Relaxed structures: amorphous Al0.6Zr0.4O1.03N0.44 on 4H-SiC

The learned potential PET-MAD made the insulator by melting and quenching. DFT then relaxed each cell, the stacks only partly.

A periodic stack with two interfaces, and hydrogen caps where the channel is cut (Al27C120H24N23O54Si120Zr18), relaxed in r2SCAN:
386
Lattice="9.2284 5.328 0 -9.2284 5.328 0 0 0 45.7392" pbc="T T T"
Si -1.578 2.629 0.018
Si 1.496 2.633 0.012
Si 4.597 2.685 0.039
Si -9.204 5.327 0.04
Si -6.141 5.32 0.015
Si -3.12 5.335 0.032
Si 6.147 5.304 0.038
Si -1.549 7.991 0.01
Si 4.611 7.967 -0.001
C 1.501 4.428 0.528
C 3.045 1.77 0.629
C -4.628 4.422 0.62
C -1.576 4.428 0.598
C -0.017 7.064 0.584
C 3.057 7.08 0.581
C 6.136 7.077 0.644
C 1.554 9.732 0.608
C -1.526 9.77 0.629
C -0.019 1.764 0.657
C 4.597 4.45 0.658
C -3.091 7.105 0.664
Si -0.002 1.773 2.528
Si 3.068 1.777 2.517
Si -4.617 4.436 2.515
Si -1.541 4.443 2.498
Si 1.529 4.441 2.473
Si 4.609 4.445 2.519
Si 7.692 4.44 2.517
Si -3.076 7.105 2.524
Si -0.003 7.088 2.489
Si 3.071 7.096 2.488
Si 6.15 7.097 2.52
Si 1.545 9.757 2.508
C -1.538 0.888 3.142
C 1.538 0.888 3.142
C -6.152 3.552 3.142
C -3.076 3.552 3.142
C 0 3.552 3.142
C 3.076 3.552 3.142
C 6.152 3.552 3.142
C -4.614 6.216 3.142
C -1.538 6.216 3.142
C 1.538 6.216 3.142
C 4.614 6.216 3.142
C 0 8.88 3.142
Si -1.538 0.888 5.036
Si 1.538 0.888 5.036
Si -6.152 3.552 5.036
Si -3.076 3.552 5.036
Si 0 3.552 5.036
Si 3.076 3.552 5.036
Si 6.152 3.552 5.036
Si -4.614 6.216 5.036
Si -1.538 6.216 5.036
Si 1.538 6.216 5.036
Si 4.614 6.216 5.036
Si 0 8.88 5.036
C -3.076 1.776 5.666
C 0 1.776 5.666
C 3.076 1.776 5.666
C -7.69 4.44 5.666
C -4.614 4.44 5.666
C -1.538 4.44 5.666
C 1.538 4.44 5.666
C 4.614 4.44 5.666
C 7.69 4.44 5.666
C -3.076 7.104 5.666
C 0 7.104 5.666
C 3.076 7.104 5.666
Si -3.076 1.776 7.554
Si 0 1.776 7.554
Si 3.076 1.776 7.554
Si -7.69 4.44 7.554
Si -4.614 4.44 7.554
Si -1.538 4.44 7.554
Si 1.538 4.44 7.554
Si 4.614 4.44 7.554
Si 7.69 4.44 7.554
Si -3.076 7.104 7.554
Si 0 7.104 7.554
Si 3.076 7.104 7.554
C 0 0 8.178
C -4.614 2.664 8.178
C -1.538 2.664 8.178
C 1.538 2.664 8.178
C 4.614 2.664 8.178
C -6.152 5.328 8.178
C -3.076 5.328 8.178
C 0 5.328 8.178
C 3.076 5.328 8.178
C 6.152 5.328 8.178
C -1.538 7.992 8.178
C 1.538 7.992 8.178
Si 0 0 10.071
Si -4.614 2.664 10.071
Si -1.538 2.664 10.071
Si 1.538 2.664 10.071
Si 4.614 2.664 10.071
Si -6.152 5.328 10.071
Si -3.076 5.328 10.071
Si 0 5.328 10.071
Si 3.076 5.328 10.071
Si 6.152 5.328 10.071
Si -1.538 7.992 10.071
Si 1.538 7.992 10.071
C -3.076 1.776 10.702
C 0 1.776 10.702
C 3.076 1.776 10.702
C -7.69 4.44 10.702
C -4.614 4.44 10.702
C -1.538 4.44 10.702
C 1.538 4.44 10.702
C 4.614 4.44 10.702
C 7.69 4.44 10.702
C -3.076 7.104 10.702
C 0 7.104 10.702
C 3.076 7.104 10.702
H -3.076 1.776 11.772
H 0 1.776 11.772
H 3.076 1.776 11.772
H -7.69 4.44 11.772
H -4.614 4.44 11.772
H -1.538 4.44 11.772
H 1.538 4.44 11.772
H 4.614 4.44 11.772
H 7.69 4.44 11.772
H -3.076 7.104 11.772
H 0 7.104 11.772
H 3.076 7.104 11.772
H -3.076 1.776 15.632
H 0 1.776 15.632
H 3.076 1.776 15.632
H -7.69 4.44 15.632
H -4.614 4.44 15.632
H -1.538 4.44 15.632
H 1.538 4.44 15.632
H 4.614 4.44 15.632
H 7.69 4.44 15.632
H -3.076 7.104 15.632
H 0 7.104 15.632
H 3.076 7.104 15.632
C -3.076 1.776 16.702
C 0 1.776 16.702
C 3.076 1.776 16.702
C -7.69 4.44 16.702
C -4.614 4.44 16.702
C -1.538 4.44 16.702
C 1.538 4.44 16.702
C 4.614 4.44 16.702
C 7.69 4.44 16.702
C -3.076 7.104 16.702
C 0 7.104 16.702
C 3.076 7.104 16.702
Si 0 0 17.333
Si -4.614 2.664 17.333
Si -1.538 2.664 17.333
Si 1.538 2.664 17.333
Si 4.614 2.664 17.333
Si -6.152 5.328 17.333
Si -3.076 5.328 17.333
Si 0 5.328 17.333
Si 3.076 5.328 17.333
Si 6.152 5.328 17.333
Si -1.538 7.992 17.333
Si 1.538 7.992 17.333
C 0 0 19.227
C -4.614 2.664 19.227
C -1.538 2.664 19.227
C 1.538 2.664 19.227
C 4.614 2.664 19.227
C -6.152 5.328 19.227
C -3.076 5.328 19.227
C 0 5.328 19.227
C 3.076 5.328 19.227
C 6.152 5.328 19.227
C -1.538 7.992 19.227
C 1.538 7.992 19.227
Si -3.076 1.776 19.85
Si 0 1.776 19.85
Si 3.076 1.776 19.85
Si -7.69 4.44 19.85
Si -4.614 4.44 19.85
Si -1.538 4.44 19.85
Si 1.538 4.44 19.85
Si 4.614 4.44 19.85
Si 7.69 4.44 19.85
Si -3.076 7.104 19.85
Si 0 7.104 19.85
Si 3.076 7.104 19.85
C -3.076 1.776 21.738
C 0 1.776 21.738
C 3.076 1.776 21.738
C -7.69 4.44 21.738
C -4.614 4.44 21.738
C -1.538 4.44 21.738
C 1.538 4.44 21.738
C 4.614 4.44 21.738
C 7.69 4.44 21.738
C -3.076 7.104 21.738
C 0 7.104 21.738
C 3.076 7.104 21.738
Si -1.538 0.888 22.369
Si 1.538 0.888 22.369
Si -6.152 3.552 22.369
Si -3.076 3.552 22.369
Si 0 3.552 22.369
Si 3.076 3.552 22.369
Si 6.152 3.552 22.369
Si -4.614 6.216 22.369
Si -1.538 6.216 22.369
Si 1.538 6.216 22.369
Si 4.614 6.216 22.369
Si 0 8.88 22.369
C -1.538 0.888 24.262
C 1.538 0.888 24.262
C -6.152 3.552 24.262
C -3.076 3.552 24.262
C 0 3.552 24.262
C 3.076 3.552 24.262
C 6.152 3.552 24.262
C -4.614 6.216 24.262
C -1.538 6.216 24.262
C 1.538 6.216 24.262
C 4.614 6.216 24.262
C 0 8.88 24.262
Si 3.073 7.1 24.848
Si -3.065 1.771 24.876
Si 0.008 1.777 24.912
Si 3.081 1.779 24.896
Si -1.534 4.449 24.896
Si 1.546 4.436 24.884
Si 4.622 4.426 24.917
Si 7.684 4.439 24.909
Si -4.615 4.451 24.868
Si -3.071 7.11 24.932
Si -0.003 7.113 24.888
Si 1.533 9.769 24.891
C 3.094 7.109 26.748
C -3.042 1.786 26.829
C 0.025 1.776 26.83
C -7.688 4.44 26.768
C 4.641 4.426 26.81
C -4.611 4.463 26.812
C -1.522 4.468 26.773
C 1.568 4.452 26.754
C 7.676 4.462 26.793
C -6.127 7.107 26.768
C 0.017 7.132 26.753
C -3.064 7.121 26.855
Si -4.599 2.673 27.078
Si 0.049 5.367 27.342
Si 1.589 2.688 27.39
Si -6.179 5.343 27.426
Si 3.119 5.331 27.411
Si 1.551 8.001 27.388
Si -0.008 10.626 27.401
Si -1.489 2.707 27.45
Si -3.059 5.349 27.475
Si 6.145 5.325 27.503
Si -4.613 7.98 27.498
Si -1.504 8.024 27.471
O 1.757 2.677 29.048
O -6.236 5.396 29.044
O 0.05 5.377 28.985
O 1.621 7.896 29.002
O -1.421 2.893 29.058
N 3.111 5.369 29.087
O 6.094 5.433 29.107
O -1.394 8.153 29.068
O 0.037 10.515 29.061
O 4.478 2.611 29.176
N -3.027 5.311 29.196
Al -1.401 4.547 29.658
Al 3.251 3.783 30.046
Zr 1.452 0.974 30.211
Zr 1.817 6.338 30.317
Al -0.485 9.054 30.294
Zr -4.071 6.136 30.718
Al 5.926 5.266 30.824
O 1.884 4.324 31.147
O 0.153 7.467 31.181
O 4.531 4.192 31.348
O 7.386 4.405 31.345
O -1.002 4.773 31.31
O -6.11 6.511 31.367
O 0.753 9.957 31.413
O 6.067 6.922 31.74
N 0.273 2.017 31.814
O 2.952 7.44 31.768
Al 0.378 3.882 32.016
O -2.653 6.721 32.037
O -4.598 4.481 32.08
Al -0.885 6.447 32.283
Al -4.608 2.659 32.38
Al -1.523 1.912 32.635
Al 0.667 0.502 32.882
Zr 1.369 8.337 32.949
Al -5.73 5.671 33.016
Al 4.238 3.639 33.08
O 0.471 5.416 33.068
Al -1.683 9.559 33.139
O -1.369 3.318 33.63
N -0.704 8.039 33.617
N -7.225 4.823 33.657
N 8.273 5.811 33.712
N -4.936 7.187 33.66
N 5.869 4.166 33.901
O 3.205 4.801 33.931
O 4.68 7.538 34.051
Zr -3.034 7.359 34.323
Al 1.64 5.398 34.387
O 1.781 7.138 34.706
Al -1.099 4.264 35.042
O -2.051 5.719 35.033
Zr 4.927 5.776 34.98
O 0.715 4.308 35.417
Al -0.945 0.655 35.531
Zr 0.677 8.211 36.132
N 6.628 6.351 36.233
O 0.344 1.584 36.37
O -2.892 7.768 36.373
N -0.677 9.758 36.562
N 4.476 4.8 36.741
Al 0.505 3.295 36.892
N -1.404 3.855 36.885
Al -2.739 2.629 37.052
O 2.088 9.393 37.097
Zr 6.407 4.328 37.311
Zr -2.03 6.159 37.284
N -0.065 6.783 37.309
O -4.88 5.898 37.682
O -4.251 3.023 37.806
Al -5.525 4.28 37.911
Zr -8.752 5.484 37.971
N 1.937 3.234 38.113
Al 3.371 4.459 38.143
Al -5.91 7.148 38.406
O 3.098 5.927 39.006
O 4.39 3.113 39.076
N -2.03 7.175 39.134
O -0.437 1.591 39.181
O 6.806 4.817 39.23
O -7.081 6.077 39.205
O 0.547 9.195 39.348
Zr -0.073 7.106 39.448
O -5.863 3.834 39.654
O 0.039 5.028 39.772
Zr 4.185 7.275 39.91
Zr 0.832 3.353 40.133
Al -7.303 4.645 40.272
Zr -3.217 8.359 40.454
Zr 7.71 6.126 40.781
N 5.929 6.924 41.058
N 3.204 6.989 41.648
O 0.186 7.31 41.594
O -0.348 2.537 41.666
O 1.9 4.153 41.72
N -8.114 5.102 41.785
O -1.794 9.577 41.794
O 4.83 4.209 41.954
N -3.11 7.005 41.999
O -6.096 7.113 42.199
Zr 1.666 6.093 42.608
Al 3.328 3.548 42.832
Zr 4.819 6.408 42.817
Zr 0.036 8.996 42.785
Al -7.44 6.199 43.093
Al -4.607 6.481 43.146
Al 6.126 3.548 43.222
Al -1.813 6.329 43.222
Al -0.226 3.327 43.262
N -0.264 5.197 43.774
N 3.089 5.252 43.912
O 1.34 2.543 44.027
O 1.397 7.863 44.027
N -1.575 8.028 44.034
O -1.514 2.584 44.143
N 4.605 2.752 44.095
O 6.13 5.201 44.116
O -8.96 5.344 44.147
O -6.055 5.484 44.089
O -3.214 5.502 44.106
O 4.696 7.893 44.124
Si -0.073 5.296 45.591
Si 3.077 5.299 45.646
Si 1.518 7.946 45.696

A periodic stack with two interfaces, and hydrogen caps where the channel is cut (Al27C120H24N23O54Si120Zr18), relaxed in r2SCAN:
386
Lattice="9.2284 5.328 0 -9.2284 5.328 0 0 0 45.5744" pbc="T T T"
Si -6.157 5.323 0.039
Si 0.036 5.356 0.01
Si 1.539 8.025 0.046
Si 4.612 2.663 0.054
Si -1.533 7.997 0.066
C -3.048 1.768 0.592
C 0.022 1.795 0.592
C 3.063 1.784 0.615
C -4.614 4.415 0.592
C 4.603 4.448 0.605
C -1.514 4.463 0.606
C 1.562 4.47 0.619
C -3.078 7.098 0.635
C 0.011 7.115 0.648
C 3.088 7.106 0.573
C -1.524 9.772 0.635
C -7.681 4.453 0.678
Si -3.07 1.772 2.49
Si 0.004 1.78 2.498
Si 3.068 1.778 2.515
Si -7.689 4.441 2.534
Si -4.615 4.428 2.501
Si -1.533 4.444 2.502
Si 1.546 4.445 2.509
Si 4.608 4.445 2.497
Si 7.691 4.443 2.511
Si -3.076 7.101 2.522
Si 0.001 7.105 2.528
Si 3.082 7.101 2.494
C -1.538 0.888 3.142
C 1.538 0.888 3.142
C -6.152 3.552 3.142
C -3.076 3.552 3.142
C 0 3.552 3.142
C 3.076 3.552 3.142
C 6.152 3.552 3.142
C -4.614 6.216 3.142
C -1.538 6.216 3.142
C 1.538 6.216 3.142
C 4.614 6.216 3.142
C 0 8.88 3.142
Si -1.538 0.888 5.036
Si 1.538 0.888 5.036
Si -6.152 3.552 5.036
Si -3.076 3.552 5.036
Si 0 3.552 5.036
Si 3.076 3.552 5.036
Si 6.152 3.552 5.036
Si -4.614 6.216 5.036
Si -1.538 6.216 5.036
Si 1.538 6.216 5.036
Si 4.614 6.216 5.036
Si 0 8.88 5.036
C -3.076 1.776 5.666
C 0 1.776 5.666
C 3.076 1.776 5.666
C -7.69 4.44 5.666
C -4.614 4.44 5.666
C -1.538 4.44 5.666
C 1.538 4.44 5.666
C 4.614 4.44 5.666
C 7.69 4.44 5.666
C -3.076 7.104 5.666
C 0 7.104 5.666
C 3.076 7.104 5.666
Si -3.076 1.776 7.554
Si 0 1.776 7.554
Si 3.076 1.776 7.554
Si -7.69 4.44 7.554
Si -4.614 4.44 7.554
Si -1.538 4.44 7.554
Si 1.538 4.44 7.554
Si 4.614 4.44 7.554
Si 7.69 4.44 7.554
Si -3.076 7.104 7.554
Si 0 7.104 7.554
Si 3.076 7.104 7.554
C 0 0 8.178
C -4.614 2.664 8.178
C -1.538 2.664 8.178
C 1.538 2.664 8.178
C 4.614 2.664 8.178
C -6.152 5.328 8.178
C -3.076 5.328 8.178
C 0 5.328 8.178
C 3.076 5.328 8.178
C 6.152 5.328 8.178
C -1.538 7.992 8.178
C 1.538 7.992 8.178
Si 0 0 10.071
Si -4.614 2.664 10.071
Si -1.538 2.664 10.071
Si 1.538 2.664 10.071
Si 4.614 2.664 10.071
Si -6.152 5.328 10.071
Si -3.076 5.328 10.071
Si 0 5.328 10.071
Si 3.076 5.328 10.071
Si 6.152 5.328 10.071
Si -1.538 7.992 10.071
Si 1.538 7.992 10.071
C -3.076 1.776 10.702
C 0 1.776 10.702
C 3.076 1.776 10.702
C -7.69 4.44 10.702
C -4.614 4.44 10.702
C -1.538 4.44 10.702
C 1.538 4.44 10.702
C 4.614 4.44 10.702
C 7.69 4.44 10.702
C -3.076 7.104 10.702
C 0 7.104 10.702
C 3.076 7.104 10.702
H -3.076 1.776 11.772
H 0 1.776 11.772
H 3.076 1.776 11.772
H -7.69 4.44 11.772
H -4.614 4.44 11.772
H -1.538 4.44 11.772
H 1.538 4.44 11.772
H 4.614 4.44 11.772
H 7.69 4.44 11.772
H -3.076 7.104 11.772
H 0 7.104 11.772
H 3.076 7.104 11.772
H -3.076 1.776 15.632
H 0 1.776 15.632
H 3.076 1.776 15.632
H -7.69 4.44 15.632
H -4.614 4.44 15.632
H -1.538 4.44 15.632
H 1.538 4.44 15.632
H 4.614 4.44 15.632
H 7.69 4.44 15.632
H -3.076 7.104 15.632
H 0 7.104 15.632
H 3.076 7.104 15.632
C -3.076 1.776 16.702
C 0 1.776 16.702
C 3.076 1.776 16.702
C -7.69 4.44 16.702
C -4.614 4.44 16.702
C -1.538 4.44 16.702
C 1.538 4.44 16.702
C 4.614 4.44 16.702
C 7.69 4.44 16.702
C -3.076 7.104 16.702
C 0 7.104 16.702
C 3.076 7.104 16.702
Si 0 0 17.333
Si -4.614 2.664 17.333
Si -1.538 2.664 17.333
Si 1.538 2.664 17.333
Si 4.614 2.664 17.333
Si -6.152 5.328 17.333
Si -3.076 5.328 17.333
Si 0 5.328 17.333
Si 3.076 5.328 17.333
Si 6.152 5.328 17.333
Si -1.538 7.992 17.333
Si 1.538 7.992 17.333
C 0 0 19.227
C -4.614 2.664 19.227
C -1.538 2.664 19.227
C 1.538 2.664 19.227
C 4.614 2.664 19.227
C -6.152 5.328 19.227
C -3.076 5.328 19.227
C 0 5.328 19.227
C 3.076 5.328 19.227
C 6.152 5.328 19.227
C -1.538 7.992 19.227
C 1.538 7.992 19.227
Si -3.076 1.776 19.85
Si 0 1.776 19.85
Si 3.076 1.776 19.85
Si -7.69 4.44 19.85
Si -4.614 4.44 19.85
Si -1.538 4.44 19.85
Si 1.538 4.44 19.85
Si 4.614 4.44 19.85
Si 7.69 4.44 19.85
Si -3.076 7.104 19.85
Si 0 7.104 19.85
Si 3.076 7.104 19.85
C -3.076 1.776 21.738
C 0 1.776 21.738
C 3.076 1.776 21.738
C -7.69 4.44 21.738
C -4.614 4.44 21.738
C -1.538 4.44 21.738
C 1.538 4.44 21.738
C 4.614 4.44 21.738
C 7.69 4.44 21.738
C -3.076 7.104 21.738
C 0 7.104 21.738
C 3.076 7.104 21.738
Si -1.538 0.888 22.369
Si 1.538 0.888 22.369
Si -6.152 3.552 22.369
Si -3.076 3.552 22.369
Si 0 3.552 22.369
Si 3.076 3.552 22.369
Si 6.152 3.552 22.369
Si -4.614 6.216 22.369
Si -1.538 6.216 22.369
Si 1.538 6.216 22.369
Si 4.614 6.216 22.369
Si 0 8.88 22.369
C -1.538 0.888 24.262
C 1.538 0.888 24.262
C -6.152 3.552 24.262
C -3.076 3.552 24.262
C 0 3.552 24.262
C 3.076 3.552 24.262
C 6.152 3.552 24.262
C -4.614 6.216 24.262
C -1.538 6.216 24.262
C 1.538 6.216 24.262
C 4.614 6.216 24.262
C 0 8.88 24.262
Si -3.072 1.774 24.895
Si -0.003 1.774 24.895
Si 3.073 1.775 24.892
Si -7.693 4.442 24.891
Si -1.539 4.429 24.905
Si 1.534 4.435 24.88
Si 4.61 4.435 24.895
Si 7.684 4.442 24.9
Si -4.618 4.451 24.904
Si -3.077 7.096 24.896
Si -0.001 7.101 24.892
Si 3.085 7.1 24.882
C -0.006 1.76 26.771
C 3.059 1.782 26.777
C -1.542 4.408 26.797
C 1.522 4.428 26.762
C 4.593 4.415 26.804
C 7.662 4.438 26.816
C -4.638 4.478 26.813
C -3.076 7.084 26.787
C 0.003 7.096 26.799
C 3.1 7.092 26.77
C 6.153 7.096 26.772
C 1.515 9.758 26.79
Si -4.581 2.7 27.387
Si 1.508 2.652 27.396
Si -3.058 5.307 27.427
Si -0.01 5.3 27.382
Si 3.044 5.306 27.376
Si 6.105 5.329 27.396
Si 9.204 5.335 27.41
Si -6.21 5.357 27.433
Si -4.622 7.956 27.42
Si -1.55 7.978 27.4
Si 1.567 7.975 27.353
Si -1.526 2.619 27.506
O 1.432 2.682 29.037
O 0.012 5.287 29.04
O 2.91 5.339 29.039
O -1.573 7.937 29.046
O 1.75 7.979 29.009
O -0.024 0.017 29.069
N -4.433 2.759 29.105
O -2.941 5.249 29.088
O 5.984 5.352 29.091
O -6.409 5.508 29.077
O -4.622 7.87 29.054
N -1.517 2.434 29.192
Al 6.264 6.998 29.958
Al -5.608 6.831 30.114
Zr 3.327 7.057 30.167
Al -0.33 1.529 30.328
Al -3.707 4.154 30.409
Zr 1.399 4.254 30.436
Zr -1.405 6.215 30.416
Zr 1.182 9.503 30.452
Zr 6.637 3.914 30.613
O -4.838 5.488 31.036
O 7.382 6.017 31.198
O -2.907 7.364 31.274
O -0.633 8.914 31.3
N 2.99 2.767 31.367
N -4.027 2.344 31.476
N 0.163 2.978 31.581
N -8.306 5.757 31.572
N -2.435 4.79 31.742
O 2.797 5.444 31.681
N 0.155 5.706 31.689
N 2.334 8.094 31.692
Al 1.587 1.963 32.206
N 5.565 4.531 32.329
Al -3.715 6.054 32.332
Al 3.784 4.074 32.409
Al -0.83 4.255 32.483
Al 1.532 6.565 32.509
Al 5.849 6.362 32.701
Al 3.904 8.333 32.79
Zr -0.631 10.202 33.023
O -5.375 4.549 33.555
O -4.032 7.071 33.694
O 4.427 6.911 33.815
O 1.839 1.725 33.94
O 7.271 6.321 33.877
N -1.366 8.652 34.136
O 3.534 4.274 34.191
O 1.028 9.875 34.226
O -0.695 3.884 34.274
N 1.609 6.605 34.325
Zr 5.793 3.373 34.55
Al -6.593 5.415 34.473
Al 3.271 5.955 34.8
Zr 0.376 8.064 35.138
Zr 0.987 2.972 35.251
Al -1.865 3.616 35.711
Al 7.16 6.421 35.664
O -3.185 2.429 36.095
O 6.455 4.969 36.184
O -2.307 5.144 36.215
N -6.233 5.864 36.179
N -0.607 2.163 36.303
N -3.969 8.086 36.511
O 3.676 5.978 36.576
O 2.021 3.557 36.825
O -0.531 7.311 36.802
O 1.544 8.699 36.76
Zr -2.522 6.723 37.304
Al -6.514 4.523 37.418
Al 4.768 7.305 37.359
Zr -5.609 7.213 37.528
Al 5.668 4.354 37.681
Al 2.658 4.992 37.764
O -5.333 3.337 37.915
Al 0.869 7.529 37.923
Zr -0.007 1.965 38.437
O 5.582 6.129 38.512
N -4.141 6.2 38.529
N 1.514 6.021 38.612
O 3.846 3.969 38.724
N -7.541 6.017 38.662
O -2.522 8.704 38.704
O -1.306 6.337 39.229
O 0.318 8.621 39.202
O 0.009 3.654 39.343
Al 0.255 5.336 39.731
Al -1.261 8.126 39.704
N -1.011 0.728 39.797
Zr -8.488 5.05 40.225
Al 6.317 6.097 40.222
Zr -3.258 6.266 40.359
Al 3.966 3.793 40.552
O -2.755 4.587 41.149
N 5.239 4.883 41.26
N -4.648 7.488 41.322
N -1.766 7.745 41.397
O -3.362 1.943 41.546
O 0.624 5.654 41.502
O 2.498 3.709 41.606
O -7.393 5.833 41.796
O 0.825 8.877 41.77
Zr 3.022 1.88 42.631
Zr -0.102 7.281 42.608
Zr -3.18 8.72 42.653
Zr -2.895 3.535 42.786
Al 5.042 6.139 42.75
Al 1.59 4.652 42.872
Al -7.755 4.548 43.132
N 6.096 5.133 43.833
O 3.042 5.404 43.784
O 4.758 7.788 43.833
O -1.465 2.795 43.914
O 1.641 2.976 43.888
O -3.144 5.192 43.938
O 0.249 5.466 43.931
O -9.1 5.284 43.967
O -6.29 5.35 43.952
O -4.649 7.887 43.972
O -1.557 7.923 43.992
O 1.446 8.178 43.981
Si 3.088 5.346 45.479
Si 6.174 5.296 45.509
Si 4.642 7.951 45.522
Si -1.504 2.679 45.552
Si 1.54 2.721 45.553
Si -9.218 5.332 45.568
Si -3.078 5.32 45.563
